Relaxed structures from a DFT study of these cases:
- atomic O on the Cu(111) surface; 2.0 O atoms/nm²
- subsurface interstitial O under the Cu(111) surface; 2.0 O atoms/nm²
- inward diffusion of O at the Cu(111) surface; 2.0 O atoms/nm²
- outward diffusion of O at the Cu(111) surface; 2.0 O atoms/nm²
- the transition state for diffusion of O into the Cu(111) surface; 2.0 O atoms/nm²

They can include metastable forms, forms that only their symmetry keeps from distorting, and reference structures, such as a clean host or a free molecule. Many lattices were held, and may come from another functional. Learned potentials proposed many of the starting structures, and made any amorphous part.

A slab (54 Cu and 1 O atoms), relaxed in rev-vdW-DF2 with the first 18 atoms held:
55
Lattice="7.6515 0 0 -3.8258 6.6264 0 0 0 23.9" pbc="T T F"
Cu 0 0 5.5
Cu 2.55 0 5.5
Cu 5.101 0 5.5
Cu -1.275 2.209 5.5
Cu 1.275 2.209 5.5
Cu 3.826 2.209 5.5
Cu -2.55 4.418 5.5
Cu 0 4.418 5.5
Cu 2.55 4.418 5.5
Cu 0 1.472 7.583
Cu 2.551 1.472 7.583
Cu 5.101 1.472 7.583
Cu -1.275 3.681 7.583
Cu 1.275 3.681 7.583
Cu 3.826 3.681 7.583
Cu -2.551 5.89 7.583
Cu 0 5.89 7.583
Cu 2.55 5.89 7.583
Cu 1.275 0.734 9.667
Cu 3.826 0.735 9.674
Cu 6.375 0.736 9.674
Cu -0.001 2.946 9.666
Cu 2.552 2.945 9.666
Cu 5.101 2.941 9.672
Cu -1.272 5.155 9.672
Cu 1.275 5.154 9.674
Cu 3.822 5.155 9.672
Cu 1.275 2.208 11.747
Cu -1.276 2.21 11.76
Cu 3.826 2.209 11.76
Cu -2.55 4.416 11.765
Cu -0.002 4.416 11.76
Cu 2.552 4.415 11.76
Cu -3.824 6.624 11.76
Cu -1.276 6.624 11.76
Cu 1.274 6.625 11.784
Cu -0.002 1.47 13.831
Cu 2.554 1.47 13.831
Cu 1.275 3.683 13.831
Cu 5.101 1.5 13.858
Cu -1.28 3.683 13.865
Cu 3.831 3.683 13.865
Cu -2.55 5.882 13.865
Cu -0.025 5.875 13.858
Cu 2.575 5.875 13.858
Cu 3.829 0.733 15.879
Cu 6.375 0.733 15.878
Cu 1.277 0.762 15.881
Cu 0.025 2.929 15.881
Cu 2.527 2.928 15.881
Cu 1.276 5.154 15.878
Cu 5.101 2.869 16.002
Cu -1.21 5.19 16.004
Cu 3.762 5.189 16.002
O -2.55 4.415 17.094

A slab (54 Cu and 1 O atoms), relaxed in rev-vdW-DF2 with the first 18 atoms held:
55
Lattice="7.6515 0 0 -3.8258 6.6264 0 0 0 23.9" pbc="T T F"
Cu 0 0 5.5
Cu 2.55 0 5.5
Cu 5.101 0 5.5
Cu -1.275 2.209 5.5
Cu 1.275 2.209 5.5
Cu 3.826 2.209 5.5
Cu -2.55 4.418 5.5
Cu 0 4.418 5.5
Cu 2.55 4.418 5.5
Cu 0 1.472 7.583
Cu 2.551 1.472 7.583
Cu 5.101 1.472 7.583
Cu -1.275 3.681 7.583
Cu 1.275 3.681 7.583
Cu 3.826 3.681 7.583
Cu -2.551 5.89 7.583
Cu 0 5.89 7.583
Cu 2.55 5.89 7.583
Cu 1.273 0.735 9.677
Cu 3.829 0.735 9.677
Cu 6.376 0.738 9.67
Cu 0.002 2.944 9.676
Cu 2.551 2.948 9.677
Cu 5.1 2.944 9.676
Cu -1.275 5.155 9.676
Cu 1.274 5.153 9.67
Cu 3.827 5.153 9.67
Cu 2.552 0 11.773
Cu 1.277 2.209 11.773
Cu 3.826 2.208 11.773
Cu 6.377 2.204 11.767
Cu 0.006 4.42 11.768
Cu 2.551 4.418 11.759
Cu 5.099 4.419 11.767
Cu -3.826 6.625 11.759
Cu 1.277 6.625 11.759
Cu -1.272 3.681 13.833
Cu 2.552 5.889 13.829
Cu 0.017 1.462 13.861
Cu 2.553 1.472 13.886
Cu 5.089 1.463 13.862
Cu 1.294 3.673 13.862
Cu 3.813 3.673 13.862
Cu -2.549 5.906 13.862
Cu 0.004 5.907 13.862
Cu 6.38 0.729 15.884
Cu -0.021 2.959 15.889
Cu 5.13 2.959 15.889
Cu -1.271 5.125 15.889
Cu 1.285 5.157 15.884
Cu 3.823 5.157 15.884
Cu 1.222 0.702 16.028
Cu 3.886 0.703 16.029
Cu 2.554 3.01 16.03
O 2.553 1.471 17.139

A slab (54 Cu and 1 O atoms), relaxed in rev-vdW-DF2 with the first 18 atoms held:
55
Lattice="7.6515 0 0 -3.8258 6.6264 0 0 0 23.9" pbc="T T F"
Cu 0 0 5.5
Cu 2.55 0 5.5
Cu 5.101 0 5.5
Cu -1.275 2.209 5.5
Cu 1.275 2.209 5.5
Cu 3.826 2.209 5.5
Cu -2.55 4.418 5.5
Cu 0 4.418 5.5
Cu 2.55 4.418 5.5
Cu 0 1.472 7.583
Cu 2.551 1.472 7.583
Cu 5.101 1.472 7.583
Cu -1.275 3.681 7.583
Cu 1.275 3.681 7.583
Cu 3.826 3.681 7.583
Cu -2.551 5.89 7.583
Cu 0 5.89 7.583
Cu 2.55 5.89 7.583
Cu 1.272 0.737 9.664
Cu 3.826 0.737 9.664
Cu 6.38 0.737 9.664
Cu 0 2.947 9.658
Cu 2.549 2.95 9.664
Cu 5.102 2.95 9.664
Cu -1.278 5.151 9.664
Cu 1.277 5.151 9.665
Cu 3.826 5.154 9.682
Cu -1.265 2.218 11.733
Cu 1.264 2.218 11.732
Cu 3.825 2.219 11.738
Cu 0 4.407 11.734
Cu -1.282 6.624 11.738
Cu 1.282 6.624 11.738
Cu 0 0.002 11.773
Cu -2.55 4.419 11.775
Cu 2.55 4.419 11.774
Cu 2.433 1.545 13.766
Cu 5.218 1.545 13.768
Cu 0 5.759 13.768
Cu 0 1.469 13.869
Cu -1.282 3.69 13.87
Cu 1.282 3.69 13.87
Cu 3.826 3.694 13.872
Cu -2.558 5.889 13.871
Cu 2.558 5.889 13.871
O 3.824 0.741 14.801
Cu 0 2.95 15.914
Cu 3.826 5.157 15.932
Cu 1.26 0.741 15.987
Cu 6.392 0.741 15.987
Cu 2.543 2.963 15.988
Cu 5.109 2.963 15.989
Cu -1.282 5.144 15.988
Cu 1.283 5.144 15.988
Cu 3.828 0.741 16.731

A slab (54 Cu and 1 O atoms), relaxed in rev-vdW-DF2 with the first 18 atoms held:
55
Lattice="7.6515 0 0 -3.8258 6.6264 0 0 0 23.9" pbc="T T F"
Cu 0 0 5.5
Cu 2.55 0 5.5
Cu 5.101 0 5.5
Cu -1.275 2.209 5.5
Cu 1.275 2.209 5.5
Cu 3.826 2.209 5.5
Cu -2.55 4.418 5.5
Cu 0 4.418 5.5
Cu 2.55 4.418 5.5
Cu 0 1.472 7.583
Cu 2.551 1.472 7.583
Cu 5.101 1.472 7.583
Cu -1.275 3.681 7.583
Cu 1.275 3.681 7.583
Cu 3.826 3.681 7.583
Cu -2.551 5.89 7.583
Cu 0 5.89 7.583
Cu 2.55 5.89 7.583
Cu 1.277 0.726 9.662
Cu 3.825 0.725 9.661
Cu 6.376 0.736 9.678
Cu 2.551 2.945 9.651
Cu -0.008 2.952 9.662
Cu 5.11 2.951 9.661
Cu -1.274 5.153 9.685
Cu 1.265 5.157 9.662
Cu 3.836 5.157 9.662
Cu 1.173 2.149 11.682
Cu 3.931 2.148 11.681
Cu 2.551 4.536 11.682
Cu -1.274 2.208 11.794
Cu -2.536 4.423 11.791
Cu -0.011 4.424 11.791
Cu -3.824 6.625 11.795
Cu -1.273 6.611 11.791
Cu 1.277 6.625 11.794
O 2.553 2.943 12.873
Cu -0.007 1.462 13.923
Cu 5.12 1.461 13.922
Cu -1.269 3.671 13.91
Cu -2.55 5.889 13.91
Cu 0.011 5.89 13.91
Cu 2.556 5.901 13.923
Cu 2.558 1.345 14.046
Cu 1.173 3.74 14.049
Cu 3.94 3.739 14.046
Cu 1.265 0.725 16.037
Cu 3.851 0.725 16.037
Cu 6.383 0.732 16.005
Cu -0.009 2.929 16.039
Cu 5.123 2.929 16.037
Cu -1.268 5.149 15.98
Cu 1.284 5.169 16.039
Cu 3.83 5.168 16.037
Cu 2.557 2.941 16.063

A slab (54 Cu and 1 O atoms), relaxed in rev-vdW-DF2 with the first 18 atoms held:
55
Lattice="7.6515 0 0 -3.8258 6.6264 0 0 0 23.9" pbc="T T F"
Cu 0 0 5.5
Cu 2.55 0 5.5
Cu 5.101 0 5.5
Cu -1.275 2.209 5.5
Cu 1.275 2.209 5.5
Cu 3.826 2.209 5.5
Cu -2.55 4.418 5.5
Cu 0 4.418 5.5
Cu 2.55 4.418 5.5
Cu 0 1.472 7.583
Cu 2.551 1.472 7.583
Cu 5.101 1.472 7.583
Cu -1.275 3.681 7.583
Cu 1.275 3.681 7.583
Cu 3.826 3.681 7.583
Cu -2.551 5.89 7.583
Cu 0 5.89 7.583
Cu 2.55 5.89 7.583
Cu 1.285 0.744 9.648
Cu 3.81 0.745 9.647
Cu 2.549 2.932 9.649
Cu 6.375 0.752 9.664
Cu -0.004 2.948 9.696
Cu 5.103 2.947 9.695
Cu 1.261 5.147 9.664
Cu 3.837 5.147 9.665
Cu -1.276 5.152 9.696
Cu 0.162 0.096 11.69
Cu 4.934 0.097 11.686
Cu 2.549 4.233 11.691
Cu -1.277 2.226 11.801
Cu 1.268 2.215 11.809
Cu 3.83 2.215 11.808
Cu -2.539 4.412 11.802
Cu -0.016 4.412 11.802
Cu -1.277 6.623 11.809
O 2.546 5.896 12.576
Cu 2.552 1.478 13.914
Cu -1.274 3.685 13.904
Cu 0.002 1.489 13.953
Cu 5.099 1.489 13.952
Cu 1.266 3.677 13.952
Cu 3.836 3.677 13.951
Cu -2.539 5.89 13.953
Cu -0.012 5.89 13.952
Cu 2.552 5.891 14.425
Cu 1.282 0.745 15.998
Cu 3.831 0.743 15.999
Cu -0.003 2.958 16.012
Cu 2.555 2.954 15.998
Cu 5.112 2.956 16.011
Cu -1.27 5.153 16.012
Cu 6.382 0.811 16.2
Cu 1.221 5.129 16.207
Cu 3.89 5.129 16.204

A slab (54 Cu and 1 O atoms), relaxed in rev-vdW-DF2 with the first 18 atoms held:
55
Lattice="7.6515 0 0 -3.8258 6.6264 0 0 0 23.9" pbc="T T F"
Cu 0 0 5.5
Cu 2.55 0 5.5
Cu 5.101 0 5.5
Cu -1.275 2.209 5.5
Cu 1.275 2.209 5.5
Cu 3.826 2.209 5.5
Cu -2.55 4.418 5.5
Cu 0 4.418 5.5
Cu 2.55 4.418 5.5
Cu 0 1.472 7.583
Cu 2.551 1.472 7.583
Cu 5.101 1.472 7.583
Cu -1.275 3.681 7.583
Cu 1.275 3.681 7.583
Cu 3.826 3.681 7.583
Cu -2.551 5.89 7.583
Cu 0 5.89 7.583
Cu 2.55 5.89 7.583
Cu 1.236 0.759 9.617
Cu 3.868 0.759 9.617
Cu -1.273 5.108 9.617
Cu 6.377 0.74 9.692
Cu -0.001 2.944 9.692
Cu 2.553 2.946 9.696
Cu 5.106 2.943 9.691
Cu 1.278 5.153 9.696
Cu 3.826 5.152 9.696
Cu 2.553 0.001 11.439
Cu -1.271 2.21 11.818
Cu 1.274 2.224 11.789
Cu 3.837 2.224 11.789
Cu 0.015 4.406 11.79
Cu 2.556 4.418 11.816
Cu 5.097 4.406 11.789
Cu 1.295 6.624 11.79
Cu 3.815 6.625 11.788
O -1.26 6.625 13.293
Cu -0.002 1.481 13.924
Cu 5.123 1.48 13.925
Cu -1.265 3.668 13.924
Cu 1.287 3.683 13.929
Cu 3.834 3.683 13.928
Cu 2.56 5.889 13.929
Cu 2.56 1.691 14.072
Cu -2.73 5.783 14.069
Cu 0.201 5.78 14.08
Cu 6.388 0.731 15.981
Cu 5.107 2.95 15.982
Cu 0.017 2.95 15.981
Cu 1.273 0.746 16.079
Cu 3.853 0.746 16.082
Cu 2.564 2.973 16.111
Cu -1.263 5.138 16.081
Cu 1.313 5.141 16.116
Cu 3.816 5.142 16.11

A slab (54 Cu and 1 O atoms), relaxed in rev-vdW-DF2 with the first 18 atoms held:
55
Lattice="7.6515 0 0 -3.8258 6.6264 0 0 0 23.9" pbc="T T F"
Cu 0 0 5.5
Cu 2.55 0 5.5
Cu 5.101 0 5.5
Cu -1.275 2.209 5.5
Cu 1.275 2.209 5.5
Cu 3.826 2.209 5.5
Cu -2.55 4.418 5.5
Cu 0 4.418 5.5
Cu 2.55 4.418 5.5
Cu 0 1.472 7.583
Cu 2.551 1.472 7.583
Cu 5.101 1.472 7.583
Cu -1.275 3.681 7.583
Cu 1.275 3.681 7.583
Cu 3.826 3.681 7.583
Cu -2.551 5.89 7.583
Cu 0 5.89 7.583
Cu 2.55 5.89 7.583
Cu 3.826 0.69 9.617
Cu 2.51 2.968 9.617
Cu 5.141 2.968 9.617
Cu 1.275 0.736 9.696
Cu 6.377 0.736 9.696
Cu 0 2.949 9.693
Cu -1.272 5.152 9.693
Cu 1.272 5.152 9.693
Cu 3.826 5.154 9.696
Cu 3.826 2.209 11.439
Cu 0 0 11.816
Cu -1.261 2.207 11.791
Cu 1.26 2.207 11.791
Cu -2.545 4.431 11.791
Cu 0 4.417 11.819
Cu 2.545 4.431 11.791
Cu -1.285 6.615 11.791
Cu 1.284 6.615 11.791
O 3.825 2.208 13.292
Cu -0.001 1.47 13.93
Cu -1.264 3.688 13.926
Cu 1.263 3.688 13.926
Cu -2.553 5.891 13.93
Cu -0.001 5.876 13.926
Cu 2.552 5.891 13.93
Cu 2.362 1.363 14.078
Cu 5.289 1.363 14.078
Cu 3.825 3.898 14.078
Cu -0.001 2.938 15.984
Cu -1.282 5.157 15.984
Cu 1.28 5.157 15.984
Cu 1.252 0.723 16.115
Cu 3.825 0.719 16.086
Cu 6.398 0.723 16.115
Cu 2.535 2.953 16.086
Cu 5.115 2.953 16.086
Cu 3.825 5.179 16.115

A slab (54 Cu and 1 O atoms), relaxed in rev-vdW-DF2 with the first 18 atoms held:
55
Lattice="7.6515 0 0 -3.8258 6.6264 0 0 0 23.9" pbc="T T F"
Cu 0 0 5.5
Cu 2.55 0 5.5
Cu 5.101 0 5.5
Cu -1.275 2.209 5.5
Cu 1.275 2.209 5.5
Cu 3.826 2.209 5.5
Cu -2.55 4.418 5.5
Cu 0 4.418 5.5
Cu 2.55 4.418 5.5
Cu 0 1.472 7.583
Cu 2.551 1.472 7.583
Cu 5.101 1.472 7.583
Cu -1.275 3.681 7.583
Cu 1.275 3.681 7.583
Cu 3.826 3.681 7.583
Cu -2.551 5.89 7.583
Cu 0 5.89 7.583
Cu 2.55 5.89 7.583
Cu 1.274 0.736 9.669
Cu 3.826 0.736 9.662
Cu 6.378 0.736 9.669
Cu 0 2.946 9.668
Cu 2.55 2.946 9.662
Cu 5.102 2.946 9.662
Cu -1.275 5.154 9.668
Cu 1.275 5.154 9.668
Cu 3.826 5.156 9.669
Cu -1.272 2.211 11.749
Cu 1.272 2.211 11.749
Cu 3.826 2.209 11.739
Cu -2.547 4.42 11.749
Cu 2.547 4.42 11.749
Cu -1.275 6.623 11.749
Cu 1.275 6.623 11.749
Cu 0 0 11.768
Cu 0 4.418 11.768
Cu 2.492 1.439 13.784
Cu 5.159 1.439 13.783
Cu 3.826 3.749 13.783
Cu 0 1.482 13.863
Cu -1.269 3.685 13.853
Cu 1.269 3.685 13.853
Cu -2.543 5.886 13.863
Cu 0 5.883 13.853
Cu 2.543 5.886 13.863
O 3.825 2.209 15.189
Cu 1.252 0.723 15.93
Cu 6.4 0.723 15.93
Cu 3.826 5.182 15.93
Cu 0 2.954 15.965
Cu 1.268 5.15 15.965
Cu -1.268 5.15 15.965
Cu 3.826 0.512 16.068
Cu 2.355 3.058 16.067
Cu 5.295 3.058 16.068
